Relaxed crystal structures

V4O (P4/nmm), relaxed in r2SCAN:
{"group": "P4/nmm", "origin": 2, "cell": {"a": 2.981, "c": 13.29}, "sites": [["V", "2c", 0.25, 0.25, 0.0912], ["V", "2c", 0.25, 0.25, 0.7743], ["V", "2c", 0.25, 0.25, 0.3297], ["V", "2c", 0.25, 0.25, 0.5575], ["O", "2c", 0.25, 0.25, 0.929]]}

V11O17 (R-3m), relaxed in r2SCAN:
{"group": "R-3m", "cell": {"a": 5.882, "c": 35.802}, "sites": [["V", "3a", 0, 0, 0], ["V", "6c", 0, 0, 0.3505], ["V", "18h", 0.3342, 0.1671, 0.0699], ["V", "6c", 0, 0, 0.4506], ["O", "18h", 0.1592, 0.3184, 0.0352], ["O", "6c", 0, 0, 0.2968], ["O", "6c", 0, 0, 0.0947], ["O", "18h", 0.1704, 0.3408, 0.2353], ["O", "3b", 0, 0, 0.5]]}

V3O (P4/nmm), relaxed in r2SCAN:
{"group": "P4/nmm", "origin": 2, "cell": {"a": 2.99, "c": 10.331}, "sites": [["V", "2c", 0.25, 0.25, 0.1173], ["V", "2c", 0.25, 0.25, 0.709], ["V", "2c", 0.25, 0.25, 0.4264], ["O", "2c", 0.25, 0.25, 0.9085]]}

V8O15 (C2/m), relaxed in r2SCAN:
{"group": "C2/m", "cell": {"a": 12.038, "b": 3.73, "c": 11.393, "beta": 98.41}, "sites": [["V", "4i", 0.0433, 0, 0.1531], ["V", "4i", 0.3544, 0, 0.1693], ["V", "4i", 0.9137, 0, 0.3994], ["V", "4i", 0.2171, 0, 0.3878], ["O", "2a", 0, 0, 0], ["O", "4i", 0.3244, 0, 0.0305], ["O", "4i", 0.5191, 0, 0.1838], ["O", "4i", 0.8946, 0, 0.2151], ["O", "4i", 0.1953, 0, 0.2217], ["O", "4i", 0.3846, 0, 0.3788], ["O", "4i", 0.7454, 0, 0.4196], ["O", "4i", 0.0698, 0, 0.4267]]}

V12O19 (P-1), relaxed in r2SCAN:
{"group": "P-1", "cell": {"a": 4.963, "b": 5.405, "c": 11.766, "alpha": 96.98, "beta": 86.18, "gamma": 89.29}, "sites": [["V", "2i", 0.8109, -0.0461, 0.124], ["V", "2i", 0.3355, 0.4511, 0.1107], ["V", "2i", 0.7918, 0.5594, 0.2434], ["V", "2i", 0.2925, 0.0698, 0.2486], ["V", "2i", 0.2598, 0.4474, 0.4368], ["V", "2i", 0.7592, 0.9442, 0.4395], ["O", "1a", 0, 0, 0], ["O", "2i", 0.6746, 0.6077, 0.0711], ["O", "2i", 0.486, 0.12, 0.1066], ["O", "2i", 0.1173, 0.7521, 0.1842], ["O", "2i", -0.0034, 0.2616, 0.1936], ["O", "2i", 0.6351, 0.9089, 0.2847], ["O", "2i", 0.4469, 0.4253, 0.2851], ["O", "2i", 0.1166, 0.0947, 0.4021], ["O", "2i", 0.9242, 0.5968, 0.4026], ["O", "2i", 0.5656, 0.2513, 0.4978]]}

V2O3 (P2/c), relaxed in r2SCAN:
{"group": "P2/c", "cell": {"a": 11.049, "b": 5.022, "c": 5.502, "beta": 96.35}, "sites": [["V", "4g", 0.0636, 0.244, 0.0525], ["V", "4g", 0.2625, 0.2594, 0.4486], ["V", "4g", 0.3987, 0.229, 0.0454], ["O", "2e", 0, 0.9294, 0.25], ["O", "4g", 0.1009, 0.408, 0.3948], ["O", "4g", 0.2293, 0.0965, 0.0973], ["O", "4g", 0.3344, 0.4255, 0.7522], ["O", "4g", 0.4234, 0.1307, 0.4011]]}

V12O19 (P2), relaxed in r2SCAN:
{"group": "P2", "cell": {"a": 5.373, "b": 4.955, "c": 12.741, "beta": 97.29}, "sites": [["V", "2e", 0.0777, 0.8513, 0.1325], ["V", "2e", 0.5912, 0.3841, 0.159], ["V", "2e", 0.539, 0.85, 0.2639], ["V", "2e", 0.0478, 0.3524, 0.2628], ["V", "2e", 0.771, 0.3474, 0.4437], ["V", "2e", 0.2704, 0.8497, 0.4403], ["O", "1a", 0, 0.9549, 0], ["O", "2e", 0.3977, 0.6795, 0.1227], ["O", "2e", 0.9075, 0.5194, 0.1274], ["O", "2e", 0.3096, 0.1586, 0.2004], ["O", "2e", 0.8078, 0.0394, 0.1995], ["O", "2e", 0.2208, 0.6974, 0.3021], ["O", "2e", 0.7182, 0.5058, 0.3028], ["O", "2e", 0.1026, 0.1955, 0.4071], ["O", "2e", 0.604, 0.0072, 0.4082], ["O", "1b", 0, 0.6575, 0.5], ["O", "1d", 0.5, 0.5419, 0.5]]}

V28O43 (P2), relaxed in r2SCAN:
{"group": "P2", "cell": {"a": 5.465, "b": 4.933, "c": 27.197, "beta": 89.53}, "sites": [["V", "2e", 0.0354, 0.8572, 0.0618], ["V", "2e", 0.543, 0.3856, 0.0743], ["V", "2e", 0.4526, 0.854, 0.1214], ["V", "2e", 0.9663, 0.3484, 0.12], ["V", "2e", 0.6166, 0.3524, 0.2061], ["V", "2e", 0.117, 0.8513, 0.2034], ["V", "2e", 0.0341, 0.3508, 0.2568], ["V", "2e", 0.5349, 0.847, 0.2568], ["V", "2e", 0.2065, 0.85, 0.3393], ["V", "2e", 0.7068, 0.3493, 0.3398], ["V", "2e", 0.6233, 0.8469, 0.3913], ["V", "2e", 0.1244, 0.3497, 0.3918], ["V", "2e", 0.7928, 0.3491, 0.4746], ["V", "2e", 0.2927, 0.8466, 0.4746], ["O", "1a", 0, 0.9597, 0], ["O", "2e", 0.3645, 0.6763, 0.0566], ["O", "2e", 0.8716, 0.5183, 0.0598], ["O", "2e", 0.248, 0.1614, 0.0936], ["O", "2e", 0.7386, 0.0447, 0.0919], ["O", "2e", 0.1188, 0.7033, 0.1381], ["O", "2e", 0.6158, 0.5125, 0.1391], ["O", "2e", 0.9519, 0.2017, 0.1879], ["O", "2e", 0.455, 0.0104, 0.1885], ["O", "2e", 0.8274, 0.6705, 0.2305], ["O", "2e", 0.3245, 0.5331, 0.2307], ["O", "2e", 0.7013, 0.1936, 0.2737], ["O", "2e", 0.2009, 0.0061, 0.272], ["O", "2e", 0.5452, 0.6964, 0.3228], ["O", "2e", 0.0449, 0.5066, 0.3235], ["O", "2e", 0.42, 0.162, 0.3647], ["O", "2e", 0.9204, 0.0371, 0.365], ["O", "2e", 0.2833, 0.6917, 0.4067], ["O", "2e", 0.7827, 0.5052, 0.4067], ["O", "2e", 0.1311, 0.1899, 0.4568], ["O", "2e", 0.6305, 0.0063, 0.4565], ["O", "1b", 0, 0.6653, 0.5], ["O", "1d", 0.5, 0.5308, 0.5]]}

V31O49 (P1), relaxed in r2SCAN:
{"group": "P1", "cell": {"a": 5.48, "b": 4.916, "c": 30.83, "alpha": 85.17, "beta": 93.87, "gamma": 89.99}, "sites": [["V", "1a", 0.053, 0.855, 0.0531], ["V", "1a", 0.4942, 0.8088, 0.1077], ["V", "1a", 0.0057, 0.3211, 0.108], ["V", "1a", 0.6959, 0.2676, 0.184], ["V", "1a", 0.1942, 0.7672, 0.183], ["V", "1a", 0.1324, 0.2442, 0.2287], ["V", "1a", 0.6294, 0.7423, 0.2283], ["V", "1a", 0.3342, 0.7026, 0.3028], ["V", "1a", 0.8318, 0.1991, 0.3029], ["V", "1a", 0.7705, 0.6768, 0.3485], ["V", "1a", 0.2698, 0.1766, 0.3487], ["V", "1a", 0.9741, 0.1365, 0.4226], ["V", "1a", 0.475, 0.6388, 0.4223], ["V", "1a", 0.4151, 0.1127, 0.4676], ["V", "1a", 0.9145, 0.6143, 0.4678], ["V", "1a", 0.6145, 0.5757, 0.5419], ["V", "1a", 0.1145, 0.0741, 0.542], ["V", "1a", 0.05, 0.5503, 0.5875], ["V", "1a", 0.55, 0.0484, 0.5874], ["V", "1a", 0.7486, 0.5114, 0.6618], ["V", "1a", 0.2494, 0.0099, 0.6616], ["V", "1a", 0.1909, 0.4842, 0.7071], ["V", "1a", 0.6889, -0.0179, 0.7072], ["V", "1a", 0.3893, 0.9435, 0.781], ["V", "1a", 0.8882, 0.4443, 0.7808], ["V", "1a", 0.8273, 0.9191, 0.8272], ["V", "1a", 0.3298, 0.4289, 0.8279], ["V", "1a", 0.999, 0.3675, 0.9013], ["V", "1a", 0.4885, 0.8711, 0.9037], ["V", "1a", 0.5647, 0.3577, 1.0667], ["V", "1a", 0.9576, 0.8259, 0.9462], ["O", "1a", -0.0046, 0.972, 0.0011], ["O", "1a", 0.3784, 0.6862, 0.0528], ["O", "1a", 0.8938, 0.5154, 0.0554], ["O", "1a", 0.2682, 0.1326, 0.0842], ["O", "1a", 0.7777, 1.0149, 0.0834], ["O", "1a", 0.1751, 0.634, 0.1259], ["O", "1a", 0.668, 0.4571, 0.1248], ["O", "1a", 0.0238, 0.1229, 0.1678], ["O", "1a", 0.5222, 0.934, 0.167], ["O", "1a", 0.9133, 0.5757, 0.2062], ["O", "1a", 0.4126, 0.4365, 0.2067], ["O", "1a", 0.8019, 0.0782, 0.2434], ["O", "1a", 0.3021, 0.8936, 0.2434], ["O", "1a", 0.6627, 0.5522, 0.2884], ["O", "1a", 0.1619, 0.3652, 0.2891], ["O", "1a", 0.5527, 0.0097, 0.3258], ["O", "1a", 0.0521, 0.869, 0.3258], ["O", "1a", 0.4448, 0.5136, 0.3639], ["O", "1a", 0.9438, 0.3245, 0.3635], ["O", "1a", 0.3082, -0.0101, 0.4077], ["O", "1a", 0.8082, 0.803, 0.4081], ["O", "1a", 0.1936, 0.4416, 0.445], ["O", "1a", 0.6932, 0.3112, 0.445], ["O", "1a", 0.0821, 0.9514, 0.4823], ["O", "1a", 0.5805, 0.7614, 0.4822], ["O", "1a", 0.4421, 0.2374, 0.5267], ["O", "1a", 0.9419, 0.4274, 0.5268], ["O", "1a", 0.3319, 0.7421, 0.5647], ["O", "1a", 0.8326, 0.882, 0.5647], ["O", "1a", 0.2222, 0.1966, 0.6026], ["O", "1a", 0.7221, 0.3866, 0.6026], ["O", "1a", 0.0818, 0.6709, 0.6472], ["O", "1a", 0.5829, 0.8618, 0.6472], ["O", "1a", 0.9701, 0.181, 0.6845], ["O", "1a", 0.4725, 0.3111, 0.6846], ["O", "1a", 0.8563, 0.6317, 0.7216], ["O", "1a", 0.3545, 0.819, 0.721], ["O", "1a", 0.7162, 0.1072, 0.7659], ["O", "1a", 0.219, 0.3012, 0.7664], ["O", "1a", 0.6097, 0.6154, 0.8032], ["O", "1a", 0.1062, 0.7531, 0.8022], ["O", "1a", 0.495, 0.0714, 0.8413], ["O", "1a", 0.9984, 0.2609, 0.8404], ["O", "1a", 0.3295, 0.5688, 0.8814], ["O", "1a", 0.8456, 0.7249, 0.8849], ["O", "1a", 0.2072, 0.0455, 0.9191], ["O", "1a", 0.749, 0.1907, 0.9149], ["O", "1a", 0.0927, 0.5214, 0.9567], ["O", "1a", 0.6173, 0.7521, 0.9532]]}
